Relaxed point defects in Hg2CdZnS4 (I-42m)

Each is one defect in a periodic cell, named by the atoms that it adds and removes. Nearby atoms may have rearranged, and its site needn't be the most stable one. Unless it was free, the lattice is the bulk crystal's, which may come from another functional.

One interstitial Ag atom (AgCd2Hg4S8Zn2), relaxed in r2SCAN with the lattice free:
17
Lattice="-5.8448 0.0336 0.0694 0.0336 -5.8448 0.0694 -0.1368 -0.1367 12.0001" pbc="T T T"
S -1.513 -4.205 1.241
S -4.195 -1.523 1.241
Ag -3.988 -3.998 1.972
Hg -0.377 -3.121 3.252
Hg -3.111 -0.387 3.252
S -4.521 -4.531 4.837
S -1.445 -1.455 4.785
Zn -5.844 -5.854 6.247
Cd -2.992 -3.002 6.186
S -1.406 -4.531 7.473
S -4.521 -1.416 7.473
Hg -2.969 -5.85 9.057
Hg -5.84 -2.978 9.057
S -1.504 -1.514 10.446
S -4.287 -4.297 10.593
Zn -2.819 -2.829 11.797
Cd -5.829 -5.839 12.041

One interstitial H atom (Cd6HHg12S24Zn6, charge +1), loosely relaxed in r2SCAN:
49
Lattice="2.891 -8.6731 -5.7564 2.891 8.6731 -5.7564 8.6731 -2.891 5.7564" pbc="T T T"
Hg 5.754 -2.935 -8.591
S 7.141 -4.428 -7.087
S 10.17 -1.354 -7.118
S 4.437 -1.325 -7.107
S 4.431 4.389 -7.076
S 7.331 1.183 -6.946
H 8.207 0.387 -6.367
Zn 5.778 -5.784 -5.775
Cd 2.905 -2.846 -5.785
Cd 8.652 -2.896 -5.745
Zn 5.71 -0.035 -5.657
S 4.355 7.083 -4.452
S 7.199 -7.078 -4.444
S 4.475 -4.379 -4.419
S 10.206 -4.412 -4.419
S 7.116 -1.389 -4.372
S 12.852 -1.391 -4.436
S 4.401 1.369 -4.384
S 10.222 1.37 -4.401
S 7.107 4.454 -4.378
Hg 5.982 -8.854 -3.22
Hg 2.589 -5.446 -3.234
Hg 2.859 -0.007 -2.866
Hg 8.67 0.006 -2.897
Hg 5.783 2.872 -2.857
Hg 8.724 -5.767 -2.842
Hg 5.791 -2.875 -2.78
Hg 11.495 -2.906 -2.826
Hg 11.536 2.924 -2.842
S 10.043 -7.32 -1.317
S 7.347 -4.244 -1.322
S 4.233 -1.513 -1.311
S 10.003 -1.521 -1.323
S 1.528 1.55 -1.334
S 7.344 1.547 -1.348
S 10.026 4.259 -1.314
Cd 11.565 -11.535 -0.012
Zn 8.631 -8.663 -0.034
Zn 2.898 -2.895 -0.008
Zn 8.676 -2.881 0.031
Cd 5.824 0.012 -0.025
Cd 11.534 -0.019 0.019
Zn 8.669 2.898 0.013
Cd 5.817 -5.665 0.09
S 10.026 1.543 1.342
S 10.026 -4.259 1.354
S 7.307 -1.533 1.355
Hg 5.806 -2.899 2.894
Hg 8.667 0.008 2.866

One interstitial H atom (Cd6HHg12S24Zn6, charge -1), relaxed in r2SCAN:
49
Lattice="2.891 -8.6731 -5.7564 2.891 8.6731 -5.7564 8.6731 -2.891 5.7564" pbc="T T T"
Hg 5.824 -2.864 -8.656
S 7.151 -4.403 -7.096
S 4.475 -1.355 -7.07
S 10.235 -1.318 -7.076
S 4.482 4.461 -7.092
S 7.152 1.374 -7.047
Cd 2.941 -8.579 -5.79
Zn 5.669 -5.718 -5.818
Cd 8.689 -2.87 -5.754
Cd 2.952 2.886 -5.773
Cd 2.95 -2.858 -5.673
Zn 5.807 0.008 -5.712
Zn 11.577 0.023 -5.661
S 6.957 -7.091 -4.489
S 10.259 -4.378 -4.444
S 7.149 -1.37 -4.384
S 12.945 -1.358 -4.362
S 4.428 1.345 -4.387
S 10.199 1.378 -4.356
S 7.135 4.441 -4.423
S 4.448 7.194 -4.441
S 4.481 -4.364 -4.341
Hg 8.776 -5.965 -3.017
Hg 5.799 -8.636 -2.856
Hg 2.936 -5.762 -2.875
Hg 8.677 -0.013 -2.852
Hg 5.79 2.892 -2.881
Hg 8.676 5.785 -2.857
Hg 11.583 -2.912 -2.841
Hg 5.815 -2.847 -2.722
Hg 2.878 0.082 -2.734
S 1.4 1.708 -1.465
S 7.41 -4.36 -1.434
S 7.374 1.587 -1.371
S 10.052 -1.55 -1.316
S 10.079 4.292 -1.32
S 4.338 -1.403 -1.246
S 10.032 -7.258 -1.124
Zn 8.733 -3.044 -0.05
Cd 5.826 -5.74 0.003
Zn 2.945 -2.822 -0.011
Zn 8.735 2.914 0.003
Cd 5.948 0.139 0.214
S 7.344 -1.777 1.26
S 10.141 1.571 1.287
S 10.112 -4.222 1.414
H 7.018 1.132 1.684
Hg 8.42 0.162 2.677
Hg 8.701 -5.751 2.894

P in place of one S atom (Cd6Hg12PS23Zn6, charge +1), loosely relaxed in r2SCAN:
48
Lattice="2.891 -8.6731 -5.7564 2.891 8.6731 -5.7564 8.6731 -2.891 5.7564" pbc="T T T"
Hg 5.735 -2.883 -8.497
S 7.205 -4.418 -7.144
S 4.399 -1.264 -7.095
S 10.12 -1.253 -7.101
P 6.402 2.121 -6.805
S 4.956 3.77 -6.776
Zn 5.836 -5.734 -5.847
Cd 8.614 -2.845 -5.758
Cd 2.918 8.623 -5.775
Zn 5.589 0.186 -5.686
Cd 2.888 2.794 -5.588
Zn 5.914 5.559 -5.59
S 4.484 -4.34 -4.565
S 12.841 -1.38 -4.592
S 7.184 -7.069 -4.458
S 10.213 -4.361 -4.465
S 7.066 -1.248 -4.504
S 10.053 1.318 -4.546
S 4.392 6.993 -4.476
S 4.248 1.23 -4.113
S 7.321 4.463 -4.135
Hg 3.33 -6.244 -3.423
Hg 6.059 -8.945 -3.318
Hg 8.715 -5.676 -2.885
Hg 5.796 -2.848 -2.938
Hg 11.574 -2.826 -2.909
Hg 8.608 -0.055 -2.862
Hg 5.811 2.832 -2.95
Hg 2.779 -0.195 -2.577
S 10.042 -7.274 -1.409
S 7.329 -4.185 -1.362
S 10.056 -1.492 -1.344
S 7.334 1.52 -1.324
S 1.495 1.566 -1.291
S 10.102 4.156 -1.309
S 4.27 -1.683 -1.215
Zn 8.669 -8.566 -0.088
Cd 5.686 -5.672 -0.105
Cd 11.532 -5.732 -0.062
Zn 8.698 -2.841 -0.02
Cd 5.817 -0.02 -0.023
Zn 8.649 2.867 0.024
S 10.077 1.582 1.347
S 10.03 -4.228 1.354
S 7.341 -1.532 1.37
Hg 8.269 -5.58 2.475
Hg 8.723 0.03 2.833
Hg 5.914 -2.76 3.094

P in place of one S atom (Cd6Hg12PS23Zn6, charge +3, atomic moments summing to 1.2 μB), loosely relaxed in r2SCAN:
48
Lattice="2.891 -8.6731 -5.7564 2.891 8.6731 -5.7564 8.6731 -2.891 5.7564" pbc="T T T"
Hg 6.055 -3.122 -8.865
Hg 5.733 2.855 -8.642
S 5.084 -0.698 -7.462
P 6.546 0.709 -7.485
S 10.14 -1.353 -7.144
S 4.461 4.389 -7.113
S 7.084 -4.387 -7.015
Cd 8.676 -2.885 -5.76
Zn 5.73 -5.804 -5.741
Cd 2.915 2.92 -5.727
Zn 5.796 0.015 -5.208
S 12.905 -1.313 -4.558
S 4.441 7.125 -4.569
S 7.105 -7.118 -4.392
S 10.207 -4.42 -4.419
S 10.191 1.28 -4.387
S 7.066 4.384 -4.385
S 4.43 -4.445 -4.348
S 7.234 -1.4 -4.272
S 4.374 1.43 -4.258
Hg 11.33 -2.618 -3.118
Hg 5.807 -8.728 -2.988
Hg 8.672 -5.762 -2.91
Hg 5.749 -2.899 -2.799
Hg 2.845 -0.034 -2.754
Hg 11.548 2.863 -2.84
Hg 8.679 0.034 -2.693
Hg 5.792 2.899 -2.703
S 9.995 -7.348 -1.435
S 9.99 4.241 -1.4
S 7.366 -4.233 -1.35
S 4.291 -1.513 -1.313
S 10.097 -1.549 -1.266
S 1.507 1.555 -1.326
S 7.318 1.552 -1.243
Zn 8.614 -8.648 -0.114
Zn 2.957 -2.916 -0.069
Zn 8.691 -2.896 0.009
Zn 8.709 2.935 0.016
Cd 5.785 0.009 0.068
Cd 11.217 -6.127 0.324
Cd 6.09 -5.485 0.37
S 7.329 -1.553 1.342
S 10.023 1.552 1.348
S 10.039 -4.236 1.385
Hg 5.756 -2.857 2.836
Hg 8.716 -0.04 2.838
Cd 8.629 -2.91 5.658

P in place of one S atom (Cd6Hg12PS23Zn6, charge +2, atomic moments summing to 0.7 μB), relaxed in r2SCAN:
48
Lattice="2.891 -8.6731 -5.7564 2.891 8.6731 -5.7564 8.6731 -2.891 5.7564" pbc="T T T"
Hg 5.959 -2.981 -8.811
Hg 5.921 2.697 -8.686
S 5.041 -0.744 -7.416
P 6.554 0.713 -7.328
S 10.074 -1.294 -7.198
S 4.515 4.313 -7.174
S 7.084 -4.332 -7.029
Zn 5.747 -5.772 -5.778
Cd 8.69 -2.84 -5.746
Cd 2.954 2.907 -5.738
Zn 5.943 0.106 -5.178
S 12.882 -1.274 -4.598
S 4.419 7.127 -4.616
S 7.112 -7.108 -4.432
S 4.42 -4.423 -4.389
S 10.223 -4.393 -4.417
S 10.182 1.276 -4.375
S 7.054 4.39 -4.379
S 7.225 -1.448 -4.202
S 4.382 1.415 -4.233
Hg 5.67 -8.605 -3.033
Hg 11.532 -2.729 -3.048
Hg 8.664 -5.734 -2.94
Hg 5.715 -2.927 -2.772
Hg 2.857 -0.034 -2.774
Hg 11.565 2.818 -2.787
Hg 8.714 -0.03 -2.678
Hg 5.759 2.917 -2.688
S 9.97 -7.342 -1.459
S 9.97 4.242 -1.419
S 7.35 -4.259 -1.327
S 10.141 -1.592 -1.269
S 4.265 -1.529 -1.297
S 7.324 1.54 -1.268
S 1.51 1.563 -1.338
Zn 8.57 -8.647 -0.135
Zn 2.911 -2.952 -0.082
Zn 8.697 -2.898 0.005
Cd 5.791 -0.003 0.047
Zn 8.69 2.929 0.01
Cd 11.187 -6.123 0.313
Cd 6.054 -5.516 0.384
S 7.33 -1.555 1.34
S 10.045 1.557 1.326
S 10.012 -4.25 1.404
Hg 8.726 -0.017 2.824
Hg 5.719 -2.821 2.854
Cd 8.595 -2.885 5.655

P in place of one S atom (Cd16Hg32PS63Zn16, charge -1), relaxed in r2SCAN:
128
Lattice="0 -11.5641 -11.5127 -11.5641 0 -11.5127 11.5641 0 -11.5127" pbc="T T T"
Cd -0.004 -11.563 -34.5
Hg 2.712 -11.45 -31.544
Hg 0.128 -8.836 -31.542
P 1.355 -10.209 -29.984
Cd -2.86 -8.658 -28.79
S -1.391 -10.225 -27.416
S 4.457 -10.213 -27.432
S 1.357 -7.11 -27.431
Hg 2.886 -11.562 -25.94
Hg 0.004 -8.674 -25.936
Hg 5.783 -8.679 -25.896
Hg 2.885 -5.779 -25.896
S -4.263 -10.03 -24.355
S 1.532 -10.034 -24.377
S 7.314 -10.035 -24.366
S -1.531 -7.32 -24.372
S 4.25 -7.314 -24.366
S 1.528 -4.25 -24.367
Zn -8.676 -8.675 -23.015
Zn -2.897 -8.667 -23.033
Zn 2.888 -8.678 -23.037
Cd -5.785 -5.785 -23.017
Cd -0.006 -5.782 -23.022
Cd 5.781 -5.782 -23.017
S -7.343 -10.066 -21.703
S -1.541 -10.033 -21.694
S 4.247 -10.028 -21.689
S 10.026 -9.992 -21.707
S -4.257 -7.329 -21.685
S 1.537 -7.319 -21.691
S 7.314 -7.313 -21.69
S 4.249 -4.251 -21.691
S -1.534 -4.242 -21.689
S 1.565 -1.542 -21.711
Hg 8.714 -11.533 -20.166
Hg -5.843 -8.707 -20.174
Hg -0.007 -8.674 -20.153
Hg -2.897 -5.784 -20.163
Hg 0.019 -2.846 -20.164
Hg 5.793 -8.677 -20.141
Hg 2.882 -5.77 -20.14
Hg 8.685 -5.797 -20.123
Hg 5.766 -2.879 -20.126
S -4.436 -10.203 -18.618
S 1.356 -10.206 -18.615
S 7.15 -10.207 -18.61
S -7.122 -7.122 -18.62
S -1.362 -7.141 -18.617
S 4.423 -7.139 -18.613
S 10.214 -7.132 -18.628
S -4.426 -4.424 -18.626
S 1.352 -4.413 -18.612
S 7.135 -4.428 -18.613
S -1.388 -1.383 -18.609
S 4.429 -1.353 -18.629
Zn 5.786 -11.56 -17.279
Cd -8.665 -8.669 -17.283
Cd -2.901 -8.677 -17.272
Cd 2.891 -8.671 -17.263
Zn -5.779 -5.778 -17.287
Zn -0.002 -5.777 -17.282
Zn 5.786 -5.781 -17.269
Zn 11.552 -5.79 -17.276
Cd -8.675 -2.898 -17.27
Cd -2.906 -2.903 -17.263
Cd 2.905 -2.865 -17.278
Cd 8.668 -2.899 -17.27
Zn -0.021 -0.021 -17.256
Zn 5.773 -0.018 -17.281
S -1.359 -10.21 -15.938
S 4.427 -10.211 -15.934
S -4.433 -7.138 -15.94
S 1.35 -7.136 -15.936
S 7.138 -7.143 -15.934
S -7.136 -4.431 -15.938
S -1.362 -4.434 -15.933
S 4.422 -4.429 -15.935
S 10.205 -4.422 -15.929
S -4.435 -1.359 -15.932
S 1.339 -1.395 -15.905
S 7.143 -1.364 -15.931
Hg 2.883 -11.561 -14.385
Hg -0.001 -8.678 -14.386
Hg 5.783 -8.669 -14.386
Hg -2.902 -5.787 -14.398
Hg 2.891 -5.78 -14.388
Hg 8.671 -5.786 -14.392
Hg -5.79 -2.896 -14.395
Hg -0.008 -2.911 -14.369
Hg 5.775 -2.892 -14.391
Hg 11.555 -2.891 -14.384
Hg -2.913 -0.002 -14.37
Hg 8.668 -0.006 -14.388
S 1.527 -10.034 -12.855
S -1.542 -7.313 -12.867
S 4.247 -7.316 -12.856
S -4.254 -4.252 -12.859
S 7.311 -4.252 -12.856
S -7.317 -1.539 -12.866
S 4.243 -1.53 -12.86
S 10.03 -1.53 -12.85
S 1.533 -4.26 -12.844
S -1.543 -1.541 -12.847
Zn -2.899 -8.668 -11.523
Cd -0.01 -5.789 -11.5
Zn -8.669 -2.899 -11.524
Zn -2.899 -2.898 -11.511
Zn 2.898 -2.896 -11.52
Zn 8.67 -2.891 -11.519
Cd -5.794 -0.007 -11.497
Cd 0 -0.001 -11.518
Cd 5.782 -0.006 -11.51
S 1.5 -7.335 -10.194
S 4.238 -4.256 -10.172
S -1.545 -4.248 -10.176
S -4.249 -1.545 -10.177
S 1.534 -1.541 -10.181
S 7.323 -1.531 -10.175
Hg 2.858 -5.838 -8.658
Hg 5.778 -2.891 -8.651
Hg -0.001 -2.906 -8.633
Hg -2.909 0 -8.632
Hg 2.888 -0.004 -8.639
S 1.362 -4.433 -7.103
S -1.36 -1.36 -7.106
S 4.424 -1.359 -7.103
Zn -0.004 -0.004 -5.764
S 1.354 -1.358 -4.424

One interstitial Li atom (Cd16Hg32LiS64Zn16, charge +1), relaxed in r2SCAN:
129
Lattice="0 -11.5641 -11.5127 -11.5641 0 -11.5127 11.5641 0 -11.5127" pbc="T T T"
S 1.358 -10.203 -30.124
Cd 2.892 -8.674 -28.775
S -1.36 -10.21 -27.443
S 4.43 -10.208 -27.446
S 1.358 -7.124 -27.448
Hg 2.89 -11.563 -25.908
Hg -5.799 -8.702 -25.897
Hg 0.057 -8.714 -25.947
Hg 5.784 -8.674 -25.899
S -4.245 -10.038 -24.372
S 1.532 -10.03 -24.359
S 7.316 -10.028 -24.365
S -1.535 -7.279 -24.359
S 4.256 -7.315 -24.366
S 1.569 -4.226 -24.395
Cd 5.79 -11.557 -23.016
Zn -2.891 -8.723 -23.03
Zn 2.914 -8.681 -23.032
Li -2.891 -5.785 -23.024
Cd 0.138 -5.781 -23.02
S -7.315 -10.029 -21.696
S -1.54 -10.035 -21.685
S 4.251 -10.035 -21.687
S 10.028 -10.026 -21.69
S -4.245 -7.285 -21.697
S 1.573 -7.342 -21.662
S 7.321 -7.319 -21.692
S -1.533 -4.28 -21.699
S 4.252 -4.245 -21.691
S 1.536 -1.536 -21.696
Hg 5.786 -8.669 -20.155
Hg 8.674 -11.543 -20.142
Hg -5.845 -8.716 -20.097
Hg 0.013 -8.702 -20.147
Hg 11.559 -8.673 -20.147
Hg 2.921 -5.772 -20.135
Hg 0.061 -2.847 -20.098
Hg 2.89 0.001 -20.138
Hg -2.888 -5.782 -19.987
S -4.415 -10.204 -18.614
S 1.364 -10.21 -18.605
S 7.134 -10.205 -18.613
S -1.326 -7.174 -18.587
S -7.143 -7.125 -18.607
S 4.43 -7.15 -18.61
S 10.204 -7.137 -18.616
S -4.451 -4.39 -18.589
S 1.362 -4.436 -18.608
S 7.142 -4.423 -18.617
S -1.365 -1.358 -18.614
S 4.425 -1.358 -18.611
Cd 2.893 -8.673 -17.261
Cd 8.68 -8.682 -17.284
Zn -5.783 -5.783 -17.254
Zn 0.007 -5.779 -17.253
Zn 5.779 -5.778 -17.295
Cd -8.672 -2.89 -17.261
Cd 2.894 -2.888 -17.261
Zn 0.005 0 -17.274
Cd -2.894 -8.683 -17.238
Cd -2.884 -2.881 -17.239
S 7.106 -7.172 -15.956
S 10.24 -4.394 -15.955
S -1.346 -10.212 -15.929
S 4.424 -10.215 -15.937
S -4.424 -7.136 -15.928
S 1.351 -7.148 -15.931
S -7.13 -4.418 -15.933
S -1.355 -4.43 -15.928
S 4.426 -4.441 -15.935
S -4.434 -1.354 -15.93
S 1.355 -1.357 -15.932
S 7.144 -1.356 -15.929
Hg 8.667 -5.777 -14.55
Hg -2.895 -11.543 -14.389
Hg -0.007 -8.671 -14.377
Hg -8.642 -5.791 -14.399
Hg -2.892 -5.781 -14.378
Hg 2.858 -5.77 -14.398
Hg -5.779 -2.892 -14.378
Hg -0.005 -2.89 -14.386
Hg 5.721 -2.849 -14.434
Hg -2.891 -0.019 -14.39
S 1.53 -10.036 -12.854
S -1.533 -7.313 -12.851
S 4.215 -7.334 -12.881
S -4.247 -4.248 -12.852
S 1.527 -4.246 -12.852
S -7.311 -1.526 -12.856
S -1.533 -1.533 -12.854
S 10.028 -1.523 -12.858
S 7.316 -4.282 -12.843
S 4.252 -1.53 -12.846
Cd -0.004 -11.556 -11.507
Zn -2.889 -8.67 -11.517
Zn 2.874 -8.68 -11.514
Cd -5.774 -5.781 -11.506
Cd -0.004 -5.781 -11.505
Cd 5.645 -5.781 -11.503
Zn -8.652 -2.883 -11.514
Zn -2.889 -2.893 -11.518
Zn 2.873 -2.881 -11.519
Zn 8.675 -2.84 -11.516
Cd -5.775 -0.007 -11.508
Cd -0.004 -0.006 -11.505
S 1.531 -7.32 -10.178
S -1.537 -4.246 -10.179
S -4.244 -1.539 -10.179
S 1.533 -1.531 -10.175
S 7.324 -1.53 -10.17
S 4.21 -4.221 -10.146
Hg -2.893 -5.781 -8.642
Hg 2.855 -5.792 -8.62
Hg -5.781 -2.888 -8.635
Hg -0.008 -2.892 -8.641
Hg 5.769 -2.862 -8.632
Hg -2.895 -0.02 -8.632
Hg 2.89 0 -8.633
S 1.352 -4.411 -7.097
S -1.352 -1.356 -7.1
S 4.419 -1.352 -7.092
Zn 0.005 -5.785 -5.781
Cd -2.895 -2.88 -5.772
Zn -5.783 0.001 -5.761
Zn 0.002 0 -5.761
Zn 5.784 0.001 -5.761
S 1.359 -1.351 -4.424
Hg 0.011 -2.861 -2.872
Hg 2.889 0.001 -2.874

One interstitial Fe atom (Cd6FeHg12S24Zn6, charge +2, atomic moments summing to 3.7 μB), loosely relaxed in r2SCAN:
49
Lattice="2.891 -8.6731 -5.7564 2.891 8.6731 -5.7564 8.6731 -2.891 5.7564" pbc="T T T"
Hg 8.603 0.013 -8.656
Hg 5.949 -2.763 -8.461
S 7.188 -4.458 -7.066
S 4.385 -1.361 -7.066
S 10.184 -1.297 -7.107
S 7.119 1.349 -7.088
S 4.466 4.429 -7.102
Zn 5.777 -5.792 -5.751
Cd 8.703 -2.858 -5.755
Zn 5.791 -0.007 -5.762
Cd 3.05 2.852 -5.786
Cd 2.885 -8.63 -5.742
S 7.103 -7.145 -4.41
S 4.441 -4.428 -4.441
S 10.196 -4.399 -4.397
S 7.094 -1.406 -4.431
S 12.927 -1.304 -4.41
S 4.435 1.286 -4.377
S 10.24 1.385 -4.416
S 7.2 4.443 -4.441
S 4.396 7.12 -4.437
Hg 8.712 -0.063 -3.092
Hg 5.637 3.04 -3.067
Hg 11.714 -2.956 -2.979
Hg 2.947 -5.763 -2.887
Hg 8.641 -5.792 -2.926
Hg 5.762 -2.932 -2.858
Hg 2.836 -0.06 -2.884
Hg 11.58 2.872 -2.838
Hg 8.551 5.752 -2.767
S 7.31 -4.283 -1.366
S 4.222 -1.565 -1.364
S 10.06 4.291 -1.356
S 9.985 -7.288 -1.346
S 9.976 -1.505 -1.28
S 1.569 1.514 -1.34
S 7.361 1.506 -1.324
Zn 8.668 -8.659 -0.001
Cd 5.798 -5.817 -0.033
Cd 11.543 -5.823 0.016
Zn 8.667 -3.02 -0.006
Zn 2.898 -2.891 0.004
Cd 5.636 -0.008 -0.016
Fe 8.682 0.137 0.015
Zn 8.688 3.022 -0.002
S 10.023 -4.297 1.345
S 7.367 -1.504 1.265
S 10.027 1.515 1.321
Hg 8.623 -0.039 3.063

One interstitial Fe atom (Cd6FeHg12S24Zn6, charge +4, atomic moments summing to 3.7 μB), loosely relaxed in r2SCAN:
49
Lattice="2.891 -8.6731 -5.7564 2.891 8.6731 -5.7564 8.6731 -2.891 5.7564" pbc="T T T"
Cd 5.764 0.028 -11.477
Hg 8.607 0.029 -8.663
Hg 6.016 -2.707 -8.358
S 4.35 -1.362 -7.06
S 10.155 -1.291 -7.082
S 7.119 1.348 -7.077
S 4.457 4.436 -7.098
S 7.178 -4.488 -7.046
Zn 5.783 -0.013 -5.779
Zn 11.552 0.013 -5.753
Cd 3.075 2.837 -5.788
Zn 5.751 -5.795 -5.727
Cd 8.688 -2.875 -5.734
Zn 5.766 5.778 -5.726
S 7.091 -7.107 -4.362
S 4.41 -4.424 -4.428
S 10.178 -4.448 -4.413
S 7.039 -1.45 -4.436
S 12.936 -1.283 -4.405
S 4.426 1.26 -4.38
S 10.257 1.407 -4.407
S 7.181 4.428 -4.428
S 4.379 7.109 -4.406
Hg 8.626 -0.007 -3.241
Hg 11.811 -3.067 -3.12
Hg 5.561 3.052 -3.097
Hg 2.949 -5.754 -2.855
Hg 8.639 -5.763 -2.879
Hg 2.847 -0.068 -2.884
Hg 5.721 -2.949 -2.838
Hg 11.584 2.898 -2.823
Hg 8.411 5.614 -2.626
S 9.97 -7.27 -1.321
S 7.298 -4.245 -1.345
S 4.192 -1.579 -1.345
S 9.936 -1.437 -1.308
S 7.36 1.408 -1.294
S 1.578 1.477 -1.309
S 10.046 4.251 -1.312
Cd 5.804 -5.809 -0.025
Zn 8.65 -2.976 0.003
Cd 5.552 0.001 0.008
Fe 8.654 -0.02 -0.01
Zn 8.67 2.943 0.003
Cd 11.509 -5.798 0.053
S 7.351 -1.427 1.296
S 9.965 1.388 1.284
S 9.988 -4.254 1.36
Hg 8.663 -0.012 3.184

One interstitial Fe atom (Cd6FeHg12S24Zn6, atomic moments summing to 2.2 μB), loosely relaxed in r2SCAN:
49
Lattice="2.891 -8.6731 -5.7564 2.891 8.6731 -5.7564 8.6731 -2.891 5.7564" pbc="T T T"
Cd 5.776 -0.038 -11.452
Hg 5.725 -2.903 -8.552
Hg 8.548 -0.028 -8.599
S 7.14 -4.442 -7.077
S 4.389 -1.342 -7.087
S 10.167 -1.298 -7.067
S 7.096 1.378 -7.062
S 4.463 4.425 -7.135
Cd 8.652 -2.866 -5.76
Zn 5.772 -0.014 -5.753
Cd 3.001 2.846 -5.817
Zn 5.785 -5.733 -5.699
Cd 2.892 -2.838 -5.682
Zn 11.522 0.014 -5.696
Zn 5.773 5.761 -5.746
S 4.445 -4.369 -4.398
S 10.212 -4.387 -4.443
S 7.107 -1.369 -4.415
S 12.924 -1.345 -4.42
S 4.448 1.339 -4.385
S 10.18 1.38 -4.385
S 7.174 4.444 -4.421
S 4.391 7.07 -4.391
S 7.05 -7.115 -4.334
Hg 8.808 -5.9 -2.952
Hg 2.929 -5.774 -2.924
Hg 11.557 -2.849 -2.887
Hg 2.834 0.031 -2.911
Hg 8.623 0.014 -2.92
Hg 5.759 2.976 -2.925
Hg 5.828 -2.886 -2.791
Hg 11.556 2.875 -2.844
S 10.048 4.384 -1.451
S 7.358 -4.349 -1.422
S 4.162 -1.557 -1.392
S 10.022 -1.518 -1.349
S 10.002 -7.275 -1.205
S 1.59 1.485 -1.221
S 7.336 1.523 -1.244
Zn 8.689 -2.994 -0.116
Zn 8.713 3.104 -0.097
Cd 5.792 -5.771 -0.018
Cd 5.509 0.043 -0.024
Fe 8.312 0.331 0.669
S 7.236 -1.596 1.062
S 10.126 1.659 1.102
S 9.983 -4.223 1.356
Hg 5.752 -2.703 2.855
Hg 8.708 -0.047 3.159

One interstitial Fe atom (Cd6FeHg12S24Zn6, charge +1, atomic moments summing to 2.9 μB), relaxed in r2SCAN:
49
Lattice="2.891 -8.6731 -5.7564 2.891 8.6731 -5.7564 8.6731 -2.891 5.7564" pbc="T T T"
Cd 5.755 -0.022 -11.442
Hg 8.577 0.022 -8.639
Hg 5.845 -2.844 -8.463
S 7.177 -4.471 -7.08
S 4.373 -1.315 -7.107
S 10.164 -1.285 -7.086
S 7.106 1.387 -7.085
S 4.457 4.438 -7.127
Cd 8.662 -2.862 -5.759
Zn 5.763 0.011 -5.774
Cd 2.987 2.878 -5.802
Zn 5.79 -5.753 -5.707
Cd 2.883 -2.825 -5.703
Zn 11.54 0.018 -5.723
Zn 5.769 5.781 -5.748
S 7.101 -7.133 -4.378
S 4.427 -4.383 -4.43
S 10.204 -4.387 -4.437
S 7.083 -1.375 -4.446
S 12.9 -1.335 -4.408
S 4.436 1.351 -4.398
S 10.201 1.404 -4.425
S 7.158 4.435 -4.426
S 4.396 7.093 -4.388
Hg 8.608 0.044 -3.036
Hg 2.916 -5.76 -2.924
Hg 8.727 -5.82 -2.944
Hg 11.512 -2.832 -2.883
Hg 2.825 0.031 -2.926
Hg 5.805 2.891 -2.904
Hg 5.77 -2.884 -2.839
Hg 8.525 5.775 -2.772
S 7.328 -4.286 -1.425
S 4.159 -1.546 -1.397
S 10.058 4.321 -1.408
S 9.963 -1.45 -1.34
S 7.37 1.479 -1.267
S 9.982 -7.24 -1.247
S 1.584 1.476 -1.226
Zn 8.638 -2.936 -0.089
Cd 5.588 0.01 -0.054
Zn 8.693 3.039 -0.059
Cd 5.794 -5.755 -0.045
Fe 8.592 0.102 0.675
S 7.194 -1.595 1.188
S 10.126 1.669 1.205
S 9.974 -4.203 1.328
Hg 8.699 -5.794 2.879
Hg 8.68 -0.01 3.226

One interstitial Fe atom (Cd6FeHg12S24Zn6, charge +3, atomic moments summing to 4.5 μB), relaxed in r2SCAN:
49
Lattice="2.891 -8.6731 -5.7564 2.891 8.6731 -5.7564 8.6731 -2.891 5.7564" pbc="T T T"
Hg 8.594 0.024 -8.677
Hg 6.011 -2.723 -8.383
S 7.202 -4.485 -7.062
S 4.366 -1.351 -7.074
S 10.173 -1.28 -7.107
S 7.134 1.359 -7.089
S 4.478 4.445 -7.115
Cd 8.709 -2.861 -5.758
Zn 5.8 0.001 -5.789
Cd 3.105 2.85 -5.804
Cd 2.897 -8.636 -5.743
Zn 5.766 -5.777 -5.726
S 7.067 -1.434 -4.458
S 7.099 -7.101 -4.373
S 4.426 -4.4 -4.448
S 10.187 -4.439 -4.423
S 12.954 -1.28 -4.424
S 4.443 1.272 -4.389
S 10.259 1.405 -4.423
S 7.21 4.443 -4.447
S 4.387 7.103 -4.428
Hg 8.638 -0.002 -3.224
Hg 11.833 -3.065 -3.144
Hg 5.592 3.067 -3.122
Hg 8.631 -5.753 -2.882
Hg 2.971 -5.748 -2.877
Hg 5.745 -2.937 -2.855
Hg 2.869 -0.068 -2.887
Hg 8.444 5.625 -2.628
S 7.312 -4.228 -1.351
S 4.22 -1.569 -1.357
S 9.973 -7.258 -1.33
S 9.954 -1.425 -1.305
S 7.379 1.416 -1.293
S 1.604 1.492 -1.321
S 10.071 4.247 -1.325
Zn 8.669 -8.66 -0.005
Cd 5.819 -5.805 -0.048
Cd 11.519 -5.788 0.038
Zn 8.665 -2.972 -0.001
Zn 2.897 -2.886 0.008
Cd 5.557 0.012 0.007
Fe 8.674 -0.008 -0.009
Zn 8.68 2.96 -0.006
S 10.006 -4.241 1.349
S 7.373 -1.41 1.284
S 9.982 1.401 1.273
Hg 8.714 -5.788 2.904
Hg 8.668 -0.004 3.198
